Relaxed structures from a DFT study of a vacancy of S beside a vacancy of S across the layer in free-standing monolayer SnS (puckered)

They can include metastable forms and reference structures, such as a clean host or a free molecule. Learned potentials proposed many of the starting structures, and made any amorphous part.

A slab (S48Sn50, charge +1, net moment 1 μB), relaxed in HSE06:
98
Lattice="19.8228 0 0 0 22.1929 0 0 0 19" pbc="T T F"
Sn 4.064 4.286 7.876
Sn 4.08 21.815 7.895
Sn 7.976 4.409 7.997
Sn 19.549 4.507 7.971
Sn 7.895 8.938 8.044
Sn 11.807 4.435 8.096
Sn 0.071 8.663 8.136
Sn 3.965 8.816 8.064
Sn 11.735 9.041 8.136
Sn 0.016 13.261 8.144
Sn 3.894 13.323 8.088
Sn 7.801 13.438 8.138
Sn 7.974 17.591 8.149
Sn 3.87 17.837 8.093
Sn 19.765 17.788 8.126
Sn 8.011 22.086 8.061
Sn 11.961 22.152 8.132
Sn 15.945 0.164 8.213
Sn 15.625 4.609 8.189
Sn 15.677 9.05 8.207
Sn 15.951 13.208 8.186
Sn 11.78 13.436 8.193
Sn 15.946 17.736 8.175
Sn 12.014 17.759 8.191
S 6.029 2.644 8.298
S 2.177 20.147 8.313
S 9.907 2.638 8.448
S 2.059 6.984 8.406
S 5.989 7.139 8.373
S 17.585 2.876 8.543
S 9.851 7.226 8.503
S 13.716 7.338 8.544
S 1.98 11.525 8.5
S 5.883 11.643 8.506
S 9.864 11.727 8.528
S 10.141 15.799 8.537
S 6.014 15.948 8.512
S 1.898 16.09 8.496
S 6.083 20.239 8.503
S 9.981 20.386 8.509
S 13.787 2.747 8.563
S 18.213 6.634 8.62
S 14.14 11.255 8.558
S 17.897 11.501 8.565
S 13.983 16.041 8.576
S 17.847 15.956 8.567
S 13.977 20.479 8.554
S 18.161 20.962 8.685
Sn 2.076 2.141 8.896
Sn 19.733 0.34 9.973
S 3.718 0.682 10.284
S 0.747 3.91 10.293
S 4.148 4.801 10.408
S 7.881 0.433 10.549
S 7.921 4.864 10.53
S 11.784 4.973 10.612
S 3.972 9.263 10.595
S 7.857 9.423 10.577
S 3.902 13.846 10.607
S 11.863 0.445 10.657
S 15.797 0.635 10.743
S 15.64 5.104 10.721
S 16.171 8.958 10.735
S 0.095 9.231 10.65
S 11.76 9.523 10.68
S 12.125 13.572 10.733
S 0.027 13.748 10.669
S 15.914 13.728 10.71
S 7.924 13.828 10.692
S 8.082 18.032 10.685
S 4.031 18.122 10.66
S 11.968 18.249 10.705
S 15.973 18.327 10.678
S 19.819 18.297 10.654
Sn 5.84 2.202 10.835
Sn 1.977 20.048 10.832
Sn 2.009 6.163 10.86
Sn 5.977 6.63 10.894
Sn 9.83 2.165 10.982
Sn 9.8 6.655 11.01
Sn 2.024 11.001 11.02
Sn 5.854 11.074 11.019
Sn 1.949 15.56 11.03
Sn 5.861 15.586 11.036
Sn 6.036 19.752 11.031
Sn 9.981 19.955 11.037
Sn 13.747 2.274 11.096
Sn 17.735 2.376 11.068
Sn 13.648 6.802 11.069
Sn 17.632 6.781 11.122
Sn 17.968 10.923 11.078
Sn 9.741 11.21 11.058
Sn 13.692 11.24 11.074
Sn 9.884 15.493 11.066
Sn 13.998 15.469 11.093
Sn 17.896 15.467 11.082
Sn 13.936 20.029 11.068
Sn 17.909 20.021 11.124

A slab (S48Sn50), relaxed in HSE06:
98
Lattice="19.8228 0 0 0 22.1929 0 0 0 19" pbc="T T F"
Sn 3.971 4.191 7.857
Sn 7.916 4.382 7.949
Sn 19.526 4.503 7.921
Sn 11.788 4.434 8.02
Sn 3.944 8.843 8.004
Sn 7.861 8.976 7.967
Sn 11.741 9.027 8.021
Sn 4.052 21.81 7.977
Sn 15.632 4.574 8.076
Sn 0.069 8.681 8.073
Sn 15.689 8.987 8.106
Sn 11.894 13.24 8.103
Sn 15.955 13.223 8.136
Sn 0 13.311 8.121
Sn 3.867 13.397 8.067
Sn 7.822 13.442 8.056
Sn 8.058 17.475 8.113
Sn 3.847 17.84 8.127
Sn 7.98 22.075 8.071
Sn 11.939 22.144 8.097
Sn 15.944 0.127 8.17
Sn 11.991 17.73 8.151
Sn 15.912 17.75 8.168
Sn 19.721 17.883 8.186
S 5.977 2.602 8.293
S 2.047 7.003 8.347
S 5.958 7.167 8.298
S 9.874 2.647 8.395
S 9.808 7.252 8.389
S 13.757 7.288 8.423
S 1.956 11.573 8.45
S 10.004 11.554 8.419
S 5.836 11.693 8.422
S 13.756 2.755 8.49
S 17.589 2.867 8.466
S 18.187 6.665 8.52
S 14.136 11.251 8.454
S 17.893 11.516 8.495
S 6.195 15.719 8.453
S 10.159 15.764 8.481
S 13.968 16.021 8.515
S 1.832 16.139 8.509
S 2.268 20.011 8.463
S 6.052 20.266 8.535
S 9.962 20.386 8.485
S 13.945 20.466 8.516
S 17.826 15.993 8.564
S 18.109 20.905 8.714
Sn 1.991 2.093 8.959
Sn 19.697 0.239 10.084
S 0.699 3.972 10.264
S 3.682 0.702 10.35
S 4.119 4.808 10.361
S 7.893 4.89 10.462
S 11.756 5.015 10.519
S 3.955 9.303 10.527
S 7.831 9.462 10.494
S 7.879 0.455 10.553
S 11.853 0.469 10.61
S 15.633 5.093 10.596
S 16.141 8.97 10.638
S 0.08 9.247 10.583
S 11.84 9.399 10.568
S 12.141 13.503 10.643
S 8.092 13.603 10.599
S 19.815 13.76 10.648
S 3.86 13.891 10.587
S 8.101 18.002 10.636
S 15.776 0.63 10.676
S 15.899 13.71 10.658
S 4.246 17.819 10.65
S 11.951 18.225 10.662
S 15.883 18.293 10.673
S 19.746 18.34 10.72
Sn 5.833 2.209 10.836
Sn 1.998 6.199 10.803
Sn 5.947 6.648 10.809
Sn 9.831 2.184 10.932
Sn 9.781 6.7 10.897
Sn 5.847 11.131 10.93
Sn 13.768 2.281 11.023
Sn 17.791 2.329 11.006
Sn 17.598 6.743 11.015
Sn 13.651 6.812 10.956
Sn 17.953 10.931 10.998
Sn 2.007 11.027 10.956
Sn 13.748 11.089 10.977
Sn 9.771 11.211 10.953
Sn 9.976 15.304 10.997
Sn 13.969 15.438 11.023
Sn 1.912 15.6 11.025
Sn 5.858 15.61 10.989
Sn 6.039 19.636 11.04
Sn 9.957 19.91 11.002
Sn 13.885 20.025 11.027
Sn 1.784 20.251 10.978
Sn 17.858 15.466 11.063
Sn 17.81 20.003 11.143

A slab (S48Sn50), relaxed in HSE06:
98
Lattice="19.8228 0 0 0 22.1929 0 0 0 19" pbc="T T F"
Sn 0.126 21.793 7.563
Sn 3.822 22.133 8.044
Sn 7.907 0.082 8.247
Sn 3.994 17.64 8.182
Sn 19.795 17.591 8.17
Sn 11.945 0.037 8.327
Sn 7.916 17.756 8.3
Sn 15.855 17.753 8.322
S 2.033 20.14 8.252
Sn 15.979 0.02 8.35
Sn 12.002 4.409 8.448
Sn 8.02 4.48 8.404
Sn 4.113 4.849 8.433
Sn 3.987 13.277 8.368
Sn 7.942 13.289 8.403
Sn 11.861 13.258 8.421
Sn 15.819 13.308 8.409
Sn 19.804 13.275 8.372
Sn 11.886 17.821 8.351
Sn 16.024 4.428 8.496
Sn 7.987 8.848 8.459
Sn 11.967 8.842 8.477
Sn 3.886 8.931 8.484
Sn 15.885 8.852 8.483
Sn 19.778 8.896 8.48
S 5.862 20.552 8.539
S 5.883 2.894 8.599
S 2.011 15.913 8.613
S 17.953 20.409 8.602
S 9.886 20.538 8.641
S 9.951 2.696 8.748
Sn 0.358 4.069 8.691
S 6 15.944 8.709
S 17.775 15.911 8.675
S 9.902 16.077 8.741
S 13.942 20.484 8.679
S 17.999 2.644 8.844
S 13.99 2.686 8.796
S 5.826 7.006 8.782
S 9.939 7.117 8.836
S 5.988 11.55 8.796
S 9.887 11.472 8.8
S 1.994 11.552 8.799
S 13.825 11.556 8.836
S 17.802 11.582 8.825
S 13.847 16.056 8.754
S 13.922 7.087 8.872
S 17.844 7.145 8.889
S 1.953 7.213 8.916
Sn 0.892 1.37 9.802
S 3.432 0.622 10.46
S 0.028 18.105 10.668
S 3.92 18.257 10.683
S 7.77 0.54 10.752
S 15.944 18.305 10.835
S 7.84 18.367 10.791
S 11.872 18.36 10.849
Sn 1.926 19.99 10.814
S 11.924 0.449 10.855
S 16.012 0.399 10.874
S 7.918 4.863 10.947
S 0.01 13.82 10.874
S 3.992 13.795 10.874
S 7.96 13.817 10.913
S 11.842 13.827 10.924
S 15.808 13.827 10.92
Sn 5.57 2.21 11.049
S 3.9 4.883 10.96
S 11.919 4.852 10.974
S 15.923 4.857 11.018
S 7.886 9.256 10.962
S 11.896 9.313 10.998
S 3.987 9.399 10.994
S 15.838 9.395 10.998
S 19.806 9.416 10.999
S 0.008 4.937 11.132
Sn 17.969 19.959 11.112
Sn 5.85 20.07 11.065
Sn 9.854 2.15 11.246
Sn 5.961 15.545 11.235
Sn 1.996 15.577 11.169
Sn 17.836 15.567 11.215
Sn 9.872 20.092 11.17
Sn 13.924 20.074 11.207
Sn 14.03 2.105 11.295
Sn 18.224 2.118 11.343
Sn 5.928 6.587 11.343
Sn 9.897 11.012 11.324
Sn 1.976 11.149 11.335
Sn 5.963 11.11 11.323
Sn 9.897 15.598 11.261
Sn 13.838 15.568 11.268
Sn 9.937 6.582 11.356
Sn 13.929 6.566 11.387
Sn 17.863 6.647 11.414
Sn 1.943 6.666 11.437
Sn 13.86 11.103 11.362
Sn 17.814 11.139 11.359

A slab (S48Sn50), relaxed in HSE06:
98
Lattice="19.8228 0 0 0 22.1929 0 0 0 19" pbc="T T F"
Sn 3.986 4.208 7.872
Sn 19.542 4.506 7.94
Sn 7.931 4.397 7.956
Sn 11.801 4.444 8.023
Sn 3.956 8.841 8.001
Sn 7.87 8.969 7.956
Sn 11.749 9.029 8.009
Sn 3.876 13.392 8.038
Sn 7.826 13.453 8.024
Sn 4.058 21.826 7.974
Sn 15.644 4.589 8.085
Sn 0.085 8.681 8.073
Sn 15.697 8.999 8.093
Sn 15.968 13.226 8.106
Sn 0.012 13.308 8.093
Sn 11.896 13.253 8.072
Sn 8.06 17.493 8.083
Sn 12.004 17.735 8.114
Sn 15.923 17.755 8.137
Sn 3.854 17.856 8.098
Sn 7.993 22.092 8.06
Sn 11.955 22.159 8.087
Sn 15.962 0.147 8.164
Sn 19.733 17.893 8.163
S 5.992 2.617 8.298
S 5.967 7.163 8.302
S 9.887 2.658 8.397
S 2.063 7.005 8.357
S 9.82 7.251 8.389
S 13.766 7.3 8.423
S 14.146 11.259 8.43
S 1.967 11.571 8.43
S 10.006 11.571 8.39
S 5.85 11.697 8.401
S 6.197 15.738 8.417
S 10.166 15.777 8.44
S 2.272 20.026 8.445
S 13.769 2.765 8.494
S 17.596 2.878 8.481
S 18.205 6.667 8.523
S 17.905 11.518 8.475
S 13.978 16.025 8.481
S 17.839 16.001 8.533
S 1.844 16.149 8.478
S 6.062 20.279 8.513
S 9.975 20.399 8.464
S 13.96 20.481 8.497
S 18.127 20.925 8.707
Sn 2 2.103 8.973
Sn 19.708 0.25 10.096
S 0.713 3.981 10.288
S 3.699 0.701 10.356
S 4.135 4.818 10.378
S 7.895 0.455 10.546
S 7.908 4.899 10.471
S 11.77 5.024 10.523
S 3.969 9.319 10.521
S 7.844 9.472 10.477
S 11.864 0.472 10.603
S 15.643 5.113 10.604
S 16.155 8.985 10.624
S 0.092 9.259 10.58
S 11.844 9.424 10.553
S 12.151 13.514 10.613
S 8.097 13.631 10.565
S 15.91 13.719 10.625
S 0.005 13.769 10.617
S 3.871 13.896 10.555
S 4.252 17.831 10.62
S 8.112 18.005 10.609
S 11.964 18.225 10.626
S 15.895 18.292 10.643
S 15.785 0.629 10.673
S 19.755 18.34 10.699
Sn 5.85 2.207 10.839
Sn 2.015 6.21 10.818
Sn 5.964 6.659 10.817
Sn 9.845 2.187 10.931
Sn 9.796 6.709 10.9
Sn 2.017 11.041 10.941
Sn 5.863 11.146 10.912
Sn 9.782 11.225 10.926
Sn 13.78 2.282 11.025
Sn 17.794 2.333 11.02
Sn 13.662 6.828 10.957
Sn 17.609 6.766 11.017
Sn 17.962 10.945 10.982
Sn 13.749 11.12 10.955
Sn 9.977 15.334 10.959
Sn 13.981 15.449 10.99
Sn 17.87 15.474 11.032
Sn 1.925 15.607 10.994
Sn 5.868 15.618 10.955
Sn 6.046 19.645 11.015
Sn 9.973 19.911 10.978
Sn 13.897 20.023 11.004
Sn 1.795 20.247 10.963
Sn 17.819 20.003 11.128

A slab (S48Sn50, charge +1, net moment 1 μB), relaxed in HSE06:
98
Lattice="19.8228 0 0 0 22.1929 0 0 0 19" pbc="T T F"
Sn 0.146 21.935 7.767
Sn 3.891 22.026 7.785
Sn 7.899 0.032 7.979
Sn 3.999 17.58 7.977
Sn 19.783 17.578 7.992
Sn 7.941 17.692 8.033
Sn 11.914 0.045 8.067
Sn 7.973 4.47 8.083
Sn 4.073 4.89 8.104
Sn 7.982 13.245 8.146
Sn 19.787 13.245 8.148
Sn 3.974 13.259 8.123
Sn 15.858 17.718 8.125
Sn 11.908 17.779 8.1
S 2.018 20.131 8.098
Sn 15.928 0.128 8.166
Sn 11.935 4.434 8.153
Sn 11.981 8.781 8.242
Sn 3.882 8.946 8.203
Sn 7.97 8.866 8.176
Sn 19.789 8.868 8.247
Sn 11.892 13.193 8.168
Sn 15.828 13.257 8.186
S 5.847 2.898 8.308
Sn 16.049 4.463 8.274
Sn 15.916 8.792 8.252
S 5.884 20.452 8.309
S 1.974 15.895 8.418
S 6.021 15.867 8.441
S 9.883 20.511 8.387
S 9.909 2.696 8.481
S 5.821 7.038 8.505
S 9.94 11.384 8.549
S 5.994 11.55 8.539
S 17.775 15.894 8.499
S 9.946 16.039 8.496
S 13.867 16.026 8.535
S 17.922 20.519 8.462
S 13.968 20.56 8.479
S 13.936 2.75 8.552
S 13.987 6.964 8.634
S 9.922 7.12 8.563
S 1.972 11.523 8.567
S 13.849 11.492 8.605
S 17.799 11.531 8.609
S 18.137 2.704 8.655
S 17.862 7.065 8.678
S 1.961 7.212 8.684
Sn 0.673 3.823 8.936
S 3.581 0.564 10.222
Sn 1.05 1.183 10.211
S 7.739 0.523 10.482
S 0.008 18.137 10.5
S 3.964 18.14 10.485
S 7.869 18.293 10.532
S 11.837 0.456 10.598
S 3.857 4.885 10.639
S 7.872 4.861 10.636
S 3.987 13.766 10.638
S 15.921 18.298 10.638
S 11.889 18.354 10.602
S 15.881 0.603 10.707
S 11.861 4.883 10.702
S 7.887 9.248 10.696
S 4 9.412 10.72
S 8.001 13.757 10.658
S 11.867 13.768 10.674
S 15.808 13.772 10.707
S 19.818 13.769 10.66
Sn 1.969 19.926 10.659
Sn 5.637 2.274 10.783
S 16.026 4.713 10.849
S 11.944 9.196 10.775
S 15.849 9.337 10.767
S 19.806 9.365 10.776
Sn 5.873 19.971 10.851
Sn 9.864 20.058 10.92
Sn 9.77 2.158 10.985
Sn 1.992 15.521 10.975
Sn 5.986 15.505 10.979
Sn 9.926 15.537 11.023
Sn 17.824 15.503 11.035
Sn 17.946 19.946 10.956
Sn 13.893 20.054 10.998
Sn 13.781 2.213 11.059
Sn 17.701 2.468 11.143
S 0.065 5.014 11.112
Sn 5.892 6.582 11.058
Sn 9.851 6.603 11.088
Sn 13.848 6.554 11.138
Sn 9.922 10.95 11.077
Sn 13.875 11.044 11.135
Sn 1.981 11.13 11.107
Sn 5.975 11.116 11.074
Sn 17.817 11.097 11.145
Sn 13.843 15.515 11.054
Sn 17.887 6.693 11.213
Sn 2.022 6.758 11.233

A slab (S48Sn50, charge -1, net moment 1 μB), relaxed in HSE06:
98
Lattice="19.8228 0 0 0 22.1929 0 0 0 19" pbc="T T F"
Sn 19.818 21.929 7.663
Sn 19.816 17.615 7.909
Sn 3.948 17.679 8.006
Sn 7.888 17.663 8.016
Sn 11.84 17.734 8.027
Sn 15.839 17.751 7.987
Sn 3.986 13.191 8.082
Sn 7.959 13.249 8.113
Sn 15.845 13.23 8.079
Sn 19.814 13.195 8.069
Sn 11.939 13.267 8.11
Sn 3.904 0.045 8.214
Sn 7.883 0.072 8.221
S 17.808 20.345 8.18
Sn 11.825 22.172 8.181
Sn 15.775 22.174 8.157
Sn 11.959 8.722 8.303
Sn 15.93 8.698 8.295
Sn 0.035 8.753 8.275
Sn 3.997 8.821 8.307
Sn 7.98 8.798 8.289
S 2.004 15.911 8.344
S 17.802 15.955 8.338
S 1.992 20.341 8.281
Sn 11.931 4.372 8.422
S 5.911 15.938 8.424
S 9.834 15.917 8.375
S 13.854 16.033 8.394
S 13.741 20.357 8.394
S 5.877 20.513 8.418
Sn 0.281 3.683 8.512
Sn 16.018 4.274 8.531
Sn 7.852 4.476 8.484
S 1.982 11.49 8.526
S 5.975 11.485 8.542
S 13.885 11.501 8.544
S 17.818 11.509 8.519
S 9.971 11.551 8.529
S 9.817 20.479 8.485
S 9.869 2.703 8.747
S 13.937 6.978 8.737
S 17.9 6.997 8.718
S 17.873 2.388 8.827
S 13.942 2.622 8.755
S 9.953 7.031 8.756
S 2.037 7.123 8.766
S 6.005 7.121 8.781
S 5.85 2.736 8.867
Sn 3.692 4.241 8.899
Sn 19.476 0.993 10.293
S 19.818 18.106 10.405
S 11.776 18.099 10.522
S 3.891 18.214 10.531
S 7.834 18.186 10.518
S 15.927 18.278 10.504
S 3.956 13.756 10.577
S 7.923 13.772 10.611
S 15.84 13.833 10.562
S 19.805 13.797 10.555
S 11.916 13.867 10.605
S 15.73 0.029 10.689
S 3.824 0.323 10.725
S 11.845 0.346 10.729
Sn 17.92 20.011 10.712
S 7.869 0.373 10.774
S 0.18 4.83 10.842
S 15.891 9.326 10.781
S 3.989 9.412 10.805
S 8.015 9.448 10.767
S 11.943 9.352 10.777
S 19.812 9.411 10.756
Sn 1.896 19.903 10.789
S 11.94 4.821 10.942
Sn 1.968 15.523 10.884
Sn 9.929 15.612 10.918
Sn 13.88 15.613 10.922
Sn 17.828 15.566 10.879
Sn 5.875 19.959 10.932
Sn 13.957 20.05 10.94
Sn 2.031 2.551 10.998
S 15.932 4.828 11.016
S 7.946 4.923 10.999
Sn 5.95 15.488 10.95
Sn 9.879 19.84 10.981
Sn 1.984 11.142 11.072
Sn 13.923 11.084 11.074
Sn 17.834 11.123 11.061
Sn 5.996 11.172 11.082
Sn 9.996 11.161 11.066
Sn 13.971 1.897 11.207
Sn 9.89 2.092 11.215
S 4.085 5.212 11.243
Sn 17.961 6.509 11.231
Sn 5.816 1.972 11.293
Sn 9.978 6.584 11.287
Sn 13.949 6.556 11.274
Sn 1.977 6.769 11.311
Sn 6.088 6.858 11.337

A slab (S48Sn50, charge -1, net moment 1 μB), relaxed in HSE06:
98
Lattice="19.8228 0 0 0 22.1929 0 0 0 19" pbc="T T F"
Sn 19.512 4.422 7.822
Sn 0.101 8.631 8.046
Sn 7.848 4.305 8.148
Sn 11.755 4.48 8.097
Sn 15.596 4.63 8.077
Sn 3.954 8.794 8.062
Sn 7.805 8.948 8.056
Sn 15.709 8.984 8.09
Sn 11.68 9.071 8.053
Sn 15.959 13.133 8.087
Sn 0.021 13.31 8.117
Sn 11.757 13.43 8.068
Sn 3.869 13.45 8.1
Sn 7.769 13.53 8.089
Sn 12.024 17.645 8.121
Sn 7.892 17.699 8.139
Sn 15.93 17.733 8.144
Sn 15.968 0.168 8.202
Sn 3.993 4.026 8.176
Sn 19.723 17.929 8.225
Sn 3.804 17.972 8.208
Sn 8.062 22.013 8.172
Sn 11.979 22.149 8.165
Sn 4.09 21.876 8.337
S 18.154 6.714 8.42
S 2.091 6.953 8.376
S 5.938 7.118 8.437
S 13.667 7.363 8.439
S 14.202 11.173 8.439
S 9.82 11.732 8.417
S 10.246 15.675 8.443
S 9.881 2.663 8.517
S 13.732 2.803 8.522
S 17.509 2.908 8.478
S 9.772 7.252 8.452
S 17.95 11.48 8.455
S 1.99 11.605 8.458
S 5.828 11.743 8.459
S 6.017 15.985 8.48
S 14.022 15.971 8.47
S 17.853 16.009 8.533
S 1.836 16.199 8.542
S 6.228 20.103 8.544
S 13.974 20.489 8.538
S 6.005 2.435 8.586
S 2.177 20.181 8.571
S 10.047 20.346 8.553
Sn 1.669 2.149 8.833
S 18.121 20.973 8.787
Sn 19.671 0.307 10.228
S 0.585 4.071 10.211
S 4.09 4.762 10.627
S 7.892 4.903 10.632
S 11.753 5.063 10.591
S 15.598 5.178 10.584
S 16.199 8.937 10.62
S 0.114 9.233 10.553
S 3.954 9.33 10.571
S 7.814 9.512 10.558
S 11.72 9.542 10.572
S 12.219 13.432 10.587
S 15.95 13.664 10.602
S 0.006 13.783 10.638
S 7.919 13.85 10.617
S 3.862 13.963 10.612
S 12.041 18.138 10.638
S 15.897 18.271 10.647
S 8.065 0.342 10.687
S 11.918 0.485 10.677
S 15.769 0.671 10.705
S 8.273 17.813 10.651
S 4.113 18.074 10.735
Sn 1.965 6.208 10.842
S 19.695 18.339 10.758
S 4.294 22.117 10.849
Sn 17.668 6.754 10.922
Sn 13.712 11.205 10.949
Sn 9.728 11.317 10.945
Sn 9.929 2.171 11.038
Sn 17.741 2.412 11.031
Sn 5.915 6.623 10.958
Sn 9.768 6.74 10.966
Sn 13.646 6.888 10.966
Sn 17.965 10.896 10.961
Sn 1.997 11.036 10.956
Sn 5.827 11.178 10.959
Sn 13.991 15.36 10.98
Sn 17.854 15.459 11.029
Sn 1.897 15.637 11.044
Sn 9.823 15.572 10.98
Sn 5.815 15.755 11.017
Sn 13.918 19.974 11.029
Sn 5.992 1.91 11.113
Sn 13.796 2.334 11.052
Sn 10.025 19.766 11.051
Sn 5.898 19.912 11.117
Sn 1.729 20.248 11.096
Sn 17.781 20.019 11.178

A slab (S48Sn50, charge -1, net moment 1 μB), relaxed in HSE06:
98
Lattice="19.8228 0 0 0 22.1929 0 0 0 19" pbc="T T F"
Sn 3.992 21.798 7.81
Sn 3.773 4.231 8.039
Sn 7.868 4.44 8.017
Sn 7.854 8.924 8.047
Sn 11.992 13.075 8.011
Sn 3.89 13.396 8.035
Sn 7.889 13.43 8.011
Sn 8.049 17.56 8.039
Sn 3.863 17.805 8.019
Sn 7.952 22.092 8.028
Sn 11.96 0.045 8.116
Sn 11.838 4.469 8.113
Sn 15.887 8.718 8.132
Sn 3.939 8.888 8.074
Sn 11.832 8.931 8.074
Sn 15.897 13.224 8.09
Sn 19.793 13.324 8.086
Sn 11.97 17.763 8.08
Sn 15.891 17.771 8.12
Sn 19.704 17.884 8.128
Sn 15.8 4.518 8.22
Sn 0.03 8.82 8.156
Sn 16.001 0.196 8.252
S 5.88 2.694 8.307
S 9.861 2.708 8.432
Sn 19.705 4.59 8.42
S 5.889 7.135 8.403
S 9.815 7.202 8.431
S 10.125 11.317 8.371
S 14.018 11.368 8.433
S 1.945 11.598 8.448
S 5.875 11.71 8.385
S 6.286 15.636 8.367
S 10.099 15.924 8.428
S 13.956 16.043 8.429
S 1.823 16.131 8.417
S 2.291 19.921 8.373
S 6.073 20.239 8.394
S 9.976 20.452 8.434
S 1.996 7.145 8.546
S 13.937 7.061 8.491
S 17.869 11.536 8.488
S 17.803 16.006 8.503
S 13.984 20.573 8.513
S 13.812 2.765 8.569
S 18.002 6.905 8.565
S 17.825 2.83 8.668
Sn 1.984 1.814 8.835
S 18.127 20.909 8.77
Sn 19.763 0.183 10.177
S 3.752 0.524 10.235
S 7.847 0.452 10.518
S 3.916 4.816 10.532
S 7.854 4.891 10.538
S 8.218 13.497 10.529
S 12.057 13.641 10.522
S 3.878 13.911 10.543
S 4.307 17.749 10.53
S 11.849 0.503 10.634
S 11.789 5.002 10.618
S 11.978 9.197 10.6
S 15.968 9.211 10.632
S 3.98 9.44 10.57
S 7.849 9.464 10.551
S 15.869 13.735 10.603
S 19.804 13.809 10.6
S 8.06 18.1 10.567
S 11.956 18.268 10.593
S 15.866 18.291 10.627
S 15.825 4.943 10.74
S 0.031 9.348 10.658
S 19.753 18.291 10.664
S 15.813 0.624 10.771
Sn 5.774 2.146 10.806
Sn 9.802 2.196 10.941
S 0.074 4.908 10.91
Sn 5.863 6.582 10.9
Sn 9.801 6.703 10.944
Sn 5.924 11.226 10.912
Sn 9.876 11.168 10.901
Sn 10.028 15.321 10.926
Sn 13.916 15.467 10.936
Sn 1.923 15.643 10.941
Sn 5.916 15.611 10.893
Sn 6.004 19.709 10.899
Sn 9.948 19.944 10.944
Sn 1.845 20.16 10.907
Sn 13.799 6.73 11.025
Sn 13.9 10.921 10.966
Sn 17.867 11.049 11.006
Sn 1.998 11.139 10.968
Sn 17.818 15.494 11.002
Sn 13.887 20.04 11.003
Sn 13.797 2.296 11.087
Sn 2.067 6.621 11.073
Sn 17.824 6.614 11.14
Sn 17.86 2.234 11.19
Sn 17.822 19.957 11.156

A slab (S48Sn50), relaxed in HSE06:
98
Lattice="19.8228 0 0 0 22.1929 0 0 0 19" pbc="T T F"
Sn 11.961 13.042 7.901
Sn 7.854 13.419 7.94
Sn 7.942 0.095 8.041
Sn 11.932 0.075 8.041
Sn 7.842 4.454 8.034
Sn 11.809 4.477 8.038
Sn 15.812 8.759 8.002
Sn 0.044 8.851 8.028
Sn 3.944 8.896 7.999
Sn 7.828 8.908 7.978
Sn 11.79 8.919 7.973
Sn 15.867 13.225 7.969
Sn 19.778 13.33 7.997
Sn 3.869 13.403 7.976
Sn 7.988 17.554 7.956
Sn 3.85 17.808 8.033
Sn 11.92 17.811 7.986
Sn 15.849 17.787 8.015
Sn 3.832 4.322 8.114
Sn 15.756 4.502 8.078
Sn 19.581 4.696 8.087
Sn 19.658 17.874 8.088
Sn 3.842 21.876 8.145
Sn 15.988 0.206 8.162
S 10.094 11.29 8.28
S 14.003 11.334 8.32
S 5.844 11.708 8.33
S 6.252 15.625 8.33
S 10.035 15.963 8.33
S 13.898 16.079 8.315
S 5.846 2.694 8.412
S 9.829 2.712 8.425
S 18.005 6.899 8.389
S 5.864 7.106 8.376
S 13.915 7.051 8.368
S 1.997 7.153 8.438
S 9.782 7.187 8.372
S 17.843 11.545 8.369
S 1.928 11.595 8.372
S 17.765 16.008 8.418
S 1.805 16.151 8.387
S 5.906 20.475 8.375
S 9.894 20.541 8.369
S 13.949 20.587 8.43
S 13.783 2.768 8.483
S 17.814 2.827 8.509
S 2.265 19.909 8.475
S 18.143 20.955 8.728
Sn 2.037 1.938 9.132
Sn 19.74 0.164 10.215
S 12.019 13.64 10.407
S 7.852 4.927 10.548
S 11.788 5.018 10.541
S 11.983 9.174 10.502
S 15.978 9.157 10.514
S -0.002 9.349 10.536
S 3.948 9.422 10.505
S 7.824 9.459 10.483
S 8.208 13.476 10.46
S 15.816 13.735 10.482
S 19.765 13.8 10.519
S 3.85 13.91 10.494
S 4.293 17.758 10.544
S 7.979 18.192 10.464
S 11.895 18.304 10.501
S 15.813 18.292 10.527
S 7.844 0.508 10.56
S 11.847 0.518 10.572
S 3.692 0.629 10.592
S 0.151 4.781 10.586
S 3.925 4.884 10.6
S 15.84 4.941 10.601
S 19.659 18.266 10.642
S 15.808 0.662 10.677
Sn 9.849 11.177 10.818
Sn 10.006 15.319 10.832
Sn 13.876 15.476 10.824
Sn 5.834 2.242 10.938
Sn 9.838 2.231 10.949
Sn 5.885 6.668 10.902
Sn 9.819 6.733 10.902
Sn 13.796 6.757 10.914
Sn 13.905 10.888 10.861
Sn 17.841 11.042 10.89
Sn 1.963 11.13 10.894
Sn 5.89 11.214 10.86
Sn 17.765 15.482 10.922
Sn 1.878 15.613 10.909
Sn 5.894 15.601 10.862
Sn 5.943 19.751 10.897
Sn 9.905 20.002 10.874
Sn 13.836 20.056 10.921
Sn 13.789 2.317 11.013
Sn 17.864 6.541 10.959
Sn 1.993 6.629 10.969
Sn 1.74 20.071 10.996
Sn 17.824 2.325 11.061
Sn 17.732 19.957 11.099
